Relaxed structures: amorphous SiO2/HfO2 with an oxide layer of 75% Al and 25% Ta

Each slab has the added oxide between SiO2 below and HfO2 above. Learned potentials melted, quenched and relaxed it. DFT then relaxed only its middle, for up to 12 steps.

A slab (Al6Hf24O110Si24Ta2), relaxed in r2SCAN:
166
Lattice="10.5 0 0 0 10.5 0 0 0 29" pbc="T T F"
O 1.498 8.148 5.274
O 4.139 8.991 5.403
O 9.318 9.075 5.375
O 6.758 9.815 5.643
O 3.448 6.298 5.693
Si 2.994 7.885 5.877
Si 0.307 8.926 6.065
O 0.81 10.486 6.168
Si 5.265 9.789 6.329
Si 8.231 9.89 6.302
O 5.073 0.924 6.504
O 8.931 0.849 6.693
O 4.364 3.748 6.734
O 0.397 2.699 6.946
Si 3.603 5.219 6.954
Si 0.012 1.104 7.056
Si 4.455 2.186 7.341
O 2.082 4.79 7.385
O 2.952 1.601 7.539
O 2.825 8.132 7.484
O 10.45 8.149 7.483
O 5.263 8.869 7.707
O 8.076 9.159 7.735
Si 1.056 3.74 8.054
O 4.382 6.175 8.062
O 8.307 6.559 8.154
Si 4.171 7.804 8.343
Si 9.045 8.014 8.312
O 0.596 0.721 8.554
O 5.297 2.321 8.74
Si 2.056 1.378 8.872
O 6.665 4.502 8.855
O 10.365 4.466 8.861
O 1.778 2.928 9.26
Si 7.526 5.776 9.349
Si 5.905 3.374 9.781
O 3.787 8.079 9.88
O 9.111 8.326 9.926
O 2.837 0.749 10.129
O 6.461 6.745 10.119
Si 9.957 4.388 10.387
O 8.634 5.347 10.483
O 9.479 2.864 10.61
O 4.681 3.958 10.597
O 6.908 2.622 10.866
O 0.69 4.701 11.346
Si 9.11 8.071 11.529
Si 3.646 8.188 11.48
Si 2.502 0.539 11.699
Si 8.31 2.567 11.661
Si 6.299 6.893 11.741
O 0.878 0.553 11.806
O 10.418 7.185 11.78
O 3.132 9.605 12.03
O 2.532 7.198 12.124
O 5.133 7.984 12.071
Al 4.56 4.346 12.245
O 7.746 7.487 12.194
O 8.734 1.191 12.375
O 5.823 5.562 12.498
O 9.393 9.368 12.464
Si 10.045 0.31 12.673
O 3.186 1.529 12.798
Si 1.365 4.439 12.8
O 2.942 4.481 12.751
O 8.427 3.63 12.883
Si 1.079 7.151 12.883
O 0.721 3.109 13.416
O 5.008 3.18 13.552
O 0.954 5.762 13.691
O 0.904 8.429 13.893
O 0.066 0.492 14.272
Si 8.554 3.776 14.475
Ta 3.808 1.508 14.635
Al 0.565 2.181 14.841
O 8.606 5.339 14.77
O 3.102 10.339 14.796
Si 5.663 3.731 14.903
Al 2.239 8.884 14.91
O 5.499 0.728 15.046
O 7.153 3.193 15.065
O 5.564 5.307 15.319
O 2.987 7.422 15.411
O 8.366 0.091 15.489
O 9.566 2.941 15.49
O 8.897 7.865 15.491
Ta 9.812 9.433 15.62
O 2.149 2.257 15.659
Al 4.446 6.623 15.782
O 4.765 2.923 15.968
Hf 7.552 6.408 15.996
O 5.871 7.637 16.005
Al 6.831 0.534 16.138
O 1.23 9.18 16.345
O 7.086 1.876 17.44
O 7.679 4.76 17.395
O 0.155 1.567 17.519
O 3.959 6.645 17.526
O 9.645 9.498 17.544
O 6.614 9.886 17.51
O 3.642 1.456 17.731
O 0.285 4.111 17.714
Hf 2.132 7.888 17.746
Hf 9.05 2.919 17.778
O 3.585 4.014 17.837
O 3.784 9.175 17.803
Hf 1.914 2.699 17.931
O 0.192 7.096 17.901
O 7.616 7.322 17.911
Hf 5.21 2.709 18.007
Hf 5.562 8.137 18.026
Al 9.21 7.949 18.521
Hf 0.057 0.176 19.106
Hf 3.59 0.096 19.215
Hf 0.338 5.449 19.234
Hf 3.833 5.385 19.233
Hf 7.129 0.283 19.259
O 8.874 1.365 19.263
Hf 7.403 5.552 19.274
O 2.142 6.505 19.313
O 1.83 1.254 19.406
O 5.595 6.561 19.382
O 1.766 9.225 19.386
O 5.4 1.299 19.484
O 5.58 4.016 19.556
O 8.912 3.976 19.581
O 1.923 3.971 19.7
O 9.104 6.543 19.712
O 5.533 9.279 19.735
O 8.908 9.259 19.738
O 0.214 5.129 21.325
O 3.714 5.125 21.328
O 7.196 5.128 21.33
O 0.213 10.38 21.331
O 3.698 10.372 21.325
O 7.217 10.374 21.33
O 0.208 2.606 21.528
O 3.707 2.596 21.512
O 7.202 2.602 21.518
O 3.711 7.848 21.52
O 0.213 7.852 21.517
O 7.214 7.852 21.527
Hf 1.961 3.719 21.809
Hf 5.453 3.721 21.813
Hf 8.955 3.717 21.811
Hf 1.961 8.97 21.811
Hf 5.46 8.963 21.809
Hf 8.964 8.971 21.817
Hf 0.209 1.133 22.914
Hf 3.705 1.132 22.906
Hf 7.205 1.135 22.908
Hf 0.213 6.385 22.908
Hf 3.71 6.381 22.912
Hf 7.209 6.381 22.914
O 1.962 2.284 23.337
O 5.452 2.282 23.337
O 8.951 2.282 23.336
O 1.962 5.092 23.28
O 5.455 5.089 23.291
O 8.958 5.092 23.277
O 1.96 7.534 23.338
O 5.459 7.531 23.339
O 8.965 7.532 23.34
O 1.957 10.341 23.286
O 5.455 10.341 23.273
O 8.963 10.343 23.288

A slab (Al6Hf24O110Si24Ta2), relaxed in r2SCAN:
166
Lattice="10.5 0 0 0 10.5 0 0 0 29" pbc="T T F"
O 9.98 6.447 5.336
O 8.835 9.25 5.357
O 1.002 4.284 5.682
O 8.344 1.584 5.763
Si 9.176 7.733 5.974
O 4.013 0.08 6.138
O 3.7 4.014 6.099
O 8.813 4.104 6.077
O 5.351 8.254 6.13
O 2.123 1.965 6.203
Si 10.143 5.045 6.176
O 7.734 7.048 6.167
Si 8.335 0.041 6.285
O 6.27 3.27 6.348
Si 2.203 3.553 6.508
Si 7.845 2.907 6.599
O 1.362 9.98 6.561
O 6.756 10.362 6.625
O 5.545 5.747 6.718
Si 2.582 0.539 6.79
Si 6.294 7.138 6.847
Si 5.262 9.753 6.754
Si 5.084 4.227 6.916
O 10.095 8.07 7.271
O 9.394 0.018 7.541
Si 0.196 9.522 7.626
O 10.331 5.324 7.779
O 1.98 3.914 8.096
O 7.871 2.614 8.214
O 4.989 9.603 8.341
O 2.798 0.661 8.389
O 6.611 7.559 8.395
O 4.756 4.007 8.485
Si 0.583 4.335 8.825
O 10.26 2.956 8.998
O 0.914 9.46 9.075
Si 5.854 8.67 9.386
Si 1.975 0.058 9.635
Si 8.767 2.681 9.562
Si 4.471 3.58 9.985
O 0.876 5.21 10.152
O 6.782 9.714 10.253
O 8.501 1.317 10.406
O 4.166 2.055 10.435
O 4.906 7.79 10.362
O 1.511 1.404 10.481
O 8.572 4.032 10.473
O 3.302 4.488 10.549
O 5.835 4.004 10.746
O 3.07 10.181 10.819
O 8.166 6.788 10.977
Si 7.736 0.117 11.239
Si 2.093 5.286 11.24
Si 2.986 1.292 11.268
Si 8.51 5.249 11.514
O 2.662 6.81 11.476
Si 4.212 7.329 11.755
O 8.818 9.475 11.793
Si 5.802 4.635 12.216
O 9.748 5.785 12.421
O 4.957 5.975 12.36
O 6.979 0.876 12.486
Ta 9.059 7.676 12.462
O 1.691 4.495 12.567
O 7.345 4.855 12.602
O 2.848 1.784 12.769
O 4.442 8.457 12.869
O 5.238 3.423 13.198
Al 1.716 2.976 13.362
O 7.655 7.533 13.597
Al 6.425 2.004 13.671
O 0.214 2.34 13.945
O 0.043 7.696 13.913
O 2.851 7.055 14.45
Al 4.216 8.175 14.555
O 9.604 10.347 14.581
O 7.379 3.075 14.677
Al 4.396 3.244 14.779
O 2.676 3.471 14.842
Si 1.326 7.138 14.839
O 5.187 1.655 14.988
Si 10.255 1.318 15.076
Al 7.177 6.934 15.163
O 5.438 7.079 15.353
O 4.237 9.53 15.688
O 0.957 5.818 15.76
Ta 9.958 8.992 15.848
O 1.068 0.732 15.885
Si 6.913 3.904 15.946
O 5.289 4.327 15.884
O 1.252 8.408 15.898
O 8.496 7.784 16.002
O 9.191 1.897 16.136
Al 1.828 4.311 16.108
O 7.57 5.418 16.115
Hf 4.893 0.494 16.715
O 3.001 5.01 17.234
Hf 4.792 6.272 17.215
O 6.761 0.082 17.343
O 7.042 3.037 17.349
O 1.067 3.268 17.271
O 9.511 10.046 17.307
O 3.519 1.944 17.491
Hf 1.581 1.263 17.709
O 3.252 7.446 17.745
O 6.513 7.496 17.755
O 10.293 7.771 17.823
Hf 8.374 1.31 17.858
Hf 8.504 6.6 17.935
O 10.065 5.261 18.128
Hf 1.379 6.376 18.14
O 10.279 1.539 18.596
O 4.668 10.08 18.599
O 5.018 4.974 18.729
O 1.595 10.027 18.769
Hf 3.353 3.626 19.02
Hf 0.011 3.558 19.148
Hf 6.572 9.089 19.067
O 7.693 5.384 19.178
Hf 10.062 9.307 19.224
Hf 6.644 3.805 19.285
Hf 3.258 8.827 19.255
O 8.284 10.349 19.433
O 1.692 4.909 19.454
O 8.424 2.714 19.557
O 8.485 7.879 19.582
O 1.773 2.404 19.658
O 4.988 2.589 19.718
O 1.506 7.66 19.718
O 5.012 7.871 19.786
O 3.254 3.694 21.324
O 6.758 3.699 21.326
O 10.255 3.696 21.32
O 3.269 8.948 21.331
O 6.765 8.95 21.336
O 10.26 8.945 21.333
O 3.26 1.172 21.521
O 6.761 1.175 21.527
O 10.26 1.171 21.515
O 3.26 6.425 21.518
O 6.76 6.426 21.526
O 10.26 6.424 21.519
Hf 1.509 2.29 21.805
Hf 5.009 2.29 21.812
Hf 8.511 2.29 21.808
Hf 1.511 7.541 21.813
Hf 5.012 7.542 21.818
Hf 8.512 7.544 21.819
Hf 3.256 4.955 22.905
Hf 6.759 4.955 22.91
Hf 10.258 4.954 22.903
Hf 3.261 10.206 22.913
Hf 6.762 10.208 22.917
Hf 10.262 10.208 22.911
O 1.508 0.858 23.336
O 5.008 0.858 23.341
O 8.515 0.859 23.338
O 1.507 3.665 23.274
O 5.007 3.665 23.279
O 8.509 3.666 23.277
O 1.509 6.104 23.334
O 5.006 6.104 23.341
O 8.511 6.105 23.338
O 1.514 8.916 23.282
O 5.012 8.918 23.287
O 8.512 8.917 23.29

A slab (Al6Hf24O110Si24Ta2), relaxed in r2SCAN:
166
Lattice="10.5 0 0 0 10.5 0 0 0 29" pbc="T T F"
O 6.786 10.088 5.334
O 9.535 0.22 5.539
O 4.285 0.281 5.527
O 1.712 0.873 5.463
O 4.627 8.132 5.593
O 4.343 5.45 5.841
O 7.779 2.079 5.894
O 3.583 2.873 5.886
O 2.183 6.984 5.909
Si 5.308 9.598 5.945
Si 8.001 0.454 6.072
Si 3.167 1.306 6.095
O 9.868 6.897 6.218
Si 0.483 0.132 6.274
Si 3.774 6.914 6.305
O 8.024 4.979 6.485
O 0.832 9.074 6.548
Si 4.42 4.039 6.669
Si 0.841 7.464 6.697
Si 7.532 3.424 6.817
O 5.934 3.531 6.876
Si 8.569 6.41 7.108
O 7.524 7.674 7.35
O 5.565 9.463 7.542
O 7.997 10.326 7.601
O 0.487 0.898 7.721
O 3.092 1.121 7.7
O 3.866 6.94 7.95
Si 7.041 9.083 8.103
O 8.294 2.97 8.169
O 3.903 4.361 8.183
O 1.005 6.893 8.221
O 9.058 6.115 8.618
Si 1.804 0.98 8.666
Si 3.947 5.738 9.056
Si 0.061 6.153 9.33
O 1.733 2.33 9.517
O 5.523 5.5 9.546
O 1.945 10.113 9.464
Si 8.294 2.556 9.747
O 6.821 9.075 9.741
O 0.775 4.744 9.762
O 9.281 1.318 10.247
O 3.044 6.217 10.266
O 6.825 2.198 10.399
O 8.813 3.896 10.501
Si 1.53 3.54 10.554
O 10.461 7.038 10.696
O 4.288 9.767 10.653
Si 2.705 9.96 10.86
Si 5.873 5.951 11.03
O 5.188 7.454 11.032
Si 5.719 9.014 10.957
O 2.986 3.812 11.274
O 2.003 8.524 11.347
O 7.401 5.88 11.444
O 9.785 9.45 11.353
Si 9.284 0.494 11.679
Al 3.298 7.17 11.714
Si 0.329 8.246 11.686
O 2.277 0.674 11.789
O 0.736 2.944 11.826
Si 8.289 4.564 11.872
Si 6.74 2.036 12.057
O 5.005 5.213 12.161
O 7.849 0.838 12.362
O 6.185 9.299 12.447
O 7.374 3.448 12.634
Si 3.558 4.6 12.571
Si 1.256 1.645 12.675
O 5.309 1.776 12.68
O 10.356 0.867 12.846
O 9.453 5.117 12.786
O 2.646 5.924 12.909
O 3.866 8.049 13.135
O 0.525 7.951 13.259
Al 5.077 9.199 13.821
Al 3.95 1.779 13.868
O 2.137 1.948 13.942
O 3.901 3.7 13.868
O 3.95 0.011 14.148
Al 9.627 5.327 14.446
Hf 2.787 7.338 14.777
Al 10.316 8.186 14.867
O 9.306 9.601 14.976
O 9.363 6.812 15.158
O 6.32 10.036 15.157
O 10.018 4.004 15.372
O 4.308 8.423 15.52
O 2.833 5.602 15.623
O 4.258 1.908 15.742
O 1.317 8.286 15.84
Ta 7.999 10.431 15.899
Hf 3.888 3.945 15.961
O 8.504 1.67 16.119
Hf 4.245 10.396 16.191
O 5.606 4.574 16.5
Al 9.328 3.142 16.633
O 2.88 3.716 17.731
O 8.057 3.843 17.711
O 8.01 9.682 17.658
O 2.907 10.047 17.677
O 5.484 9.994 17.786
O 0.115 6.747 17.898
O 0.022 3.306 17.983
O 2.578 6.788 18.046
O 5.337 7.019 17.973
O 0.151 10.274 18.028
Hf 6.57 5.23 18.087
O 7.759 6.946 18.052
Hf 1.3 8.59 18.137
Hf 1.301 5.095 18.291
Ta 6.453 8.492 18.494
O 5.01 1.666 19.182
O 5.063 4.892 19.385
Hf 9.288 6.798 19.447
Hf 9.249 10.194 19.354
Hf 3.933 10.45 19.441
Hf 3.814 3.166 19.485
Hf 9.109 3.486 19.462
Hf 3.907 6.787 19.47
O 10.383 8.477 19.731
O 8.501 1.558 19.765
O 10.405 5.089 19.793
O 7.813 5.078 19.927
O 2.598 8.623 19.864
O 5.167 8.617 19.89
O 7.811 8.644 19.931
O 2.607 1.527 19.975
O 2.549 5.072 19.95
O 3.782 3.328 21.592
O 9.033 3.324 21.588
O 3.783 6.826 21.59
O 9.031 6.822 21.588
O 3.782 10.325 21.591
O 9.031 10.322 21.589
O 1.254 3.324 21.787
O 6.504 3.323 21.785
O 1.254 6.825 21.785
O 6.503 6.823 21.784
O 1.254 10.325 21.786
O 6.503 10.323 21.784
Hf 2.366 1.575 22.075
Hf 7.616 1.573 22.07
Hf 2.367 5.076 22.075
Hf 7.617 5.073 22.071
Hf 2.368 8.575 22.073
Hf 7.616 8.574 22.071
Hf 5.031 3.323 23.176
Hf 10.279 3.323 23.174
Hf 5.03 6.822 23.174
Hf 10.279 6.822 23.174
Hf 5.03 10.322 23.175
Hf 10.28 10.322 23.175
O 3.733 1.576 23.549
O 8.982 1.576 23.546
O 8.983 5.075 23.547
O 3.733 8.576 23.549
O 8.982 8.574 23.546
O 0.925 1.573 23.598
O 6.175 1.573 23.597
O 0.923 5.073 23.596
O 3.733 5.08 23.55
O 6.175 5.072 23.596
O 0.925 8.574 23.598
O 6.176 8.572 23.594

A slab (Al6Hf24O110Si24Ta2), relaxed in r2SCAN:
166
Lattice="10.5 0 0 0 10.5 0 0 0 29" pbc="T T F"
O 10.209 9.089 5.449
O 7.659 10.104 5.439
O 9.969 1.146 5.537
O 5.078 9.391 5.514
O 5.818 1.536 5.554
O 4.571 6.675 5.63
O 2.568 8.235 5.649
O 1.618 2.688 5.8
Si 6.171 0 6.015
O 4.926 4.071 6.001
O 2.42 5.132 6.041
Si 9.177 10.267 5.97
Si 4.148 8.184 6.104
O 7.561 3.459 6.189
Si 1.2 8.951 6.163
O 1.77 10.483 6.175
Si 0.911 1.338 6.306
Si 6.017 2.934 6.393
Si 4.015 5.354 6.418
Si 1.333 4.062 6.634
O 10.188 4.301 6.641
Si 8.727 3.839 7.278
O 0.701 8.116 7.468
O 6.209 0.022 7.645
O 9.097 10.41 7.61
O 4.386 8.223 7.726
O 0.667 1.459 7.905
O 5.759 2.565 7.964
O 4.184 5.686 8.027
O 8.077 5.046 8.139
O 1.819 3.884 8.156
O 8.884 2.545 8.251
Si 9.695 1.157 8.495
Si 5.887 1.155 8.755
Si 4.749 7.035 8.787
O 6.361 6.863 8.997
Si 0.97 7.788 9.002
O 1.588 6.281 9.179
Si 1.964 4.749 9.506
Si 7.258 5.578 9.453
O 2.09 8.818 9.587
O 7.161 0.943 9.789
O 4.602 0.974 9.761
O 10.147 7.962 9.847
O 6.127 4.442 9.919
O 9.962 0.781 10.013
O 4.007 7.208 10.209
O 3.411 4.522 10.251
O 0.904 4.161 10.578
O 8.191 6.111 10.633
Si 3.003 8.332 10.823
Si 4.854 4.654 10.911
Al 8.844 7.695 10.927
O 7.739 9.043 10.993
Si 7.379 0.089 11.188
Si 4.518 0.448 11.312
O 3.934 9.475 11.382
Si 10.071 0.836 11.604
O 5.982 0.379 11.987
O 5.382 5.725 11.988
O 8.552 0.741 12.13
O 4.935 3.38 12.149
Si 0.871 3.635 12.092
O 2.007 7.902 12.065
O 0.519 10.106 12.055
O 3.493 1.308 12.238
O 0.291 2.144 12.172
O 9.842 7.714 12.537
O 7.821 3.869 12.583
O 2.362 3.657 12.734
Si 0.702 8.655 12.672
Al 6.256 4.497 12.886
Si 3.638 2.716 12.99
O 10.405 4.586 12.959
Si 8.937 4.372 13.6
O 8.496 5.897 14.094
Al 9.702 7.281 14.331
O 0.607 8.758 14.326
O 3.883 2.604 14.608
O 6.054 4.595 14.574
O 8.998 3.455 14.931
O 5.412 7.233 14.996
O 8.407 8.169 15.189
O 0.35 6.36 15.273
O 1.238 3.192 15.351
O 9.509 0.76 15.499
Hf 7.054 6.43 15.521
O 2.348 0.297 15.556
Al 2.389 2.005 15.991
O 3.529 5.27 16.006
O 2.662 7.934 15.966
Al 8.711 9.74 16.002
Hf 4.948 3.804 16.053
Ta 1.451 9.301 16.125
Hf 1.416 5.073 16.17
Ta 9.863 2.453 16.31
Hf 4.357 7.174 16.635
O 6.383 5.021 16.901
O 7.242 10.264 16.855
O 10.138 9.163 16.954
O 10.345 4.293 17.247
O 0.96 1.689 17.302
O 5.833 2.369 17.286
O 3.367 2.702 17.309
O 6.6 7.445 17.28
O 8.614 2.17 17.676
Al 7.127 1.287 17.756
O 4.517 8.888 17.967
O 1.714 5.781 18.105
O 1.798 9.297 18.073
O 4.517 5.989 18.329
Hf 6.597 9.033 18.534
O 8.461 5.816 18.586
Hf 6.553 5.695 18.852
Hf 10.292 5.476 19.015
O 8.434 9.369 19.005
Hf 1.667 2.155 19.122
Hf 4.72 2.339 19.076
Hf 10.332 9.232 19.101
O 6.154 0.627 19.232
O 3.29 0.875 19.402
Hf 3.295 9.294 19.436
Hf 3.097 5.623 19.59
O 3.181 3.575 19.659
O 5.969 3.909 19.681
O 0.266 7.384 19.677
O 0.662 0.475 19.762
O 0.622 3.816 19.772
O 6.22 7.479 19.796
O 2.926 7.509 20.076
O 4.587 2.184 21.356
O 9.836 2.181 21.352
O 4.59 5.682 21.355
O 9.841 5.684 21.354
O 4.59 9.185 21.356
O 9.839 9.186 21.355
O 7.118 5.683 21.549
O 1.865 2.183 21.554
O 7.115 2.182 21.551
O 1.868 5.681 21.552
O 1.868 9.183 21.552
O 7.116 9.183 21.558
Hf 0.754 0.432 21.837
Hf 6.004 0.433 21.841
Hf 0.754 3.933 21.839
Hf 6.004 3.933 21.838
Hf 0.756 7.433 21.838
Hf 6.005 7.432 21.84
Hf 3.339 2.182 22.943
Hf 8.591 2.181 22.939
Hf 3.342 5.681 22.942
Hf 8.591 5.681 22.94
Hf 3.341 9.183 22.941
Hf 8.594 9.181 22.943
O 4.638 0.434 23.314
O 9.889 0.433 23.311
O 4.637 3.931 23.312
O 9.886 3.932 23.309
O 4.638 7.431 23.312
O 9.889 7.434 23.311
O 2.196 0.433 23.365
O 7.448 0.434 23.367
O 2.195 3.933 23.367
O 7.446 3.933 23.362
O 2.198 7.433 23.364
O 7.447 7.43 23.366

A slab (Al6Hf24O110Si24Ta2), relaxed in r2SCAN:
166
Lattice="10.5 0 0 0 10.5 0 0 0 29" pbc="T T F"
O 7.376 3.233 5.052
O 6.539 0.26 5.46
Si 7.037 1.801 5.838
O 9.09 5.178 5.953
O 6.461 5.6 6.006
Si 7.638 4.477 6.093
O 8.537 1.467 6.365
O 10.352 9.984 6.422
O 4.227 7.091 6.466
O 6.605 8.215 6.525
O 0.634 2.072 6.646
O 5.668 2.308 6.577
O 10.481 7.232 6.681
Si 6.073 9.755 6.677
Si 5.798 6.813 6.835
O 4.453 9.65 6.814
O 2.06 8.692 6.947
Si 9.944 0.983 6.952
O 3.15 3.108 7.043
O 0.946 4.693 7.054
Si 10.15 5.696 7.078
Si 0.469 8.68 7.198
Si 3.575 8.362 7.284
Si 1.544 3.213 7.383
O 7.687 3.846 7.591
Si 4.573 2.698 7.703
O 6.627 10.364 8.093
O 5.784 6.479 8.443
O 9.738 0.863 8.552
O 5.279 3.87 8.618
O 9.519 5.755 8.571
O 4.537 1.378 8.659
O 0.088 8.867 8.78
O 3.736 7.984 8.873
O 1.504 2.949 8.971
Si 6.876 3.673 8.976
Si 5.978 0.838 9.225
O 6.95 2.113 9.486
Si 4.739 6.945 9.579
Si 10.418 10.314 9.574
O 1.285 0.546 10.08
O 7.613 4.59 10.057
Si 8.936 5.553 10.057
O 3.929 5.713 10.24
Si 1.609 2.116 10.391
O 5.729 10.446 10.546
O 8.416 6.93 10.704
O 5.522 7.744 10.741
O 9.448 10.215 10.829
O 10.086 4.995 11.007
O 3.057 2.155 11.122
O 0.654 2.783 11.536
Si 3.613 5.337 11.791
O 2.043 5.045 11.966
Si 5.928 0.176 12.122
Si 0.572 4.324 12.094
O 4.44 4.019 12.264
Si 8.219 7.293 12.268
Si 5.434 7.555 12.331
O 7.941 8.858 12.329
Si 8.744 10.24 12.262
O 7.431 0.707 12.393
Si 3.865 2.505 12.488
O 5.018 1.383 12.613
O 4.127 6.646 12.641
O 6.755 6.76 12.834
O 5.397 9.191 12.94
O 9.484 6.962 13.14
O 9.75 10.463 13.463
O 0.087 4.526 13.615
O 3.152 2.447 13.944
Al 10.122 6.008 14.4
Al 5.102 9.113 14.861
O 3.927 7.91 15.011
Al 9.361 0.462 15.056
O 4.669 0.277 15.205
O 7.646 0.893 15.264
O 0.924 6.928 15.258
O 10.182 1.959 15.407
O 6.577 8.262 15.421
O 8.765 6.198 15.615
Hf 3.632 1.805 15.754
Al 2.662 7.291 15.933
Al 0.289 8.288 16.229
O 9.602 9.583 16.195
O 1.851 0.903 16.41
O 1.982 3.382 16.417
Si 0.826 2.187 16.465
O 5.353 2.698 16.517
Ta 7.249 6.891 16.457
O 5.84 5.695 16.627
O 1.93 8.778 16.618
Ta 6.711 1.29 16.756
O 2.95 6.239 17.327
O 5.886 10.271 17.351
O 7.58 3.027 17.737
O 10.273 7.759 17.82
O 0.046 2.543 17.879
O 3.687 1.134 18.043
O 8.047 0.633 18.098
Hf 5.933 4.244 18.129
Hf 2.247 4.583 18.083
O 7.802 5.612 18.146
O 7.334 8.184 18.086
Hf 2.43 10.007 18.126
O 0.33 5.255 18.22
Hf 9.203 9.427 18.445
Hf 9.217 4.085 18.539
O 4.061 8.813 18.504
O 0.455 10.481 18.471
O 4.028 3.878 18.607
Al 5.784 9.205 18.775
O 5.814 2.456 19.514
O 1.877 8.265 19.539
O 1.929 2.941 19.583
Hf 0.36 6.853 19.564
Hf 0.452 1.538 19.768
Hf 3.777 2.09 19.75
Hf 7.456 6.753 19.831
Hf 7.501 1.488 19.872
Hf 3.63 7.4 19.919
O 5.677 7.71 19.916
O 9.198 2.663 19.973
O 6.032 5.162 20.005
O 2.29 5.755 20.03
O 9.168 7.922 19.96
O 2.323 0.457 20.149
O 6.042 10.403 20.095
O 9.184 0.098 20.199
O 9.223 5.36 20.171
O 0.492 3.604 21.745
O 3.986 3.605 21.744
O 7.489 3.609 21.739
O 0.487 8.855 21.742
O 3.995 8.856 21.74
O 7.486 8.857 21.742
O 0.488 0.88 21.942
O 3.992 0.88 21.935
O 7.49 0.885 21.926
O 0.492 6.13 21.937
O 3.989 6.132 21.933
O 7.489 6.133 21.935
Hf 2.24 5.015 22.23
Hf 5.738 5.017 22.225
Hf 9.239 5.018 22.225
Hf 2.239 10.268 22.225
Hf 5.742 10.265 22.224
Hf 9.237 10.267 22.226
Hf 3.991 2.35 23.327
Hf 0.489 2.353 23.329
Hf 7.489 2.351 23.321
Hf 0.489 7.601 23.325
Hf 3.991 7.601 23.325
Hf 7.488 7.602 23.326
O 5.744 1.2 23.75
O 2.239 3.643 23.703
O 5.738 3.642 23.695
O 9.238 3.645 23.696
O 2.24 8.894 23.694
O 5.739 8.893 23.7
O 9.234 8.895 23.697
O 2.241 1.202 23.753
O 9.234 1.203 23.752
O 2.241 6.454 23.753
O 5.738 6.451 23.752
O 9.239 6.453 23.751
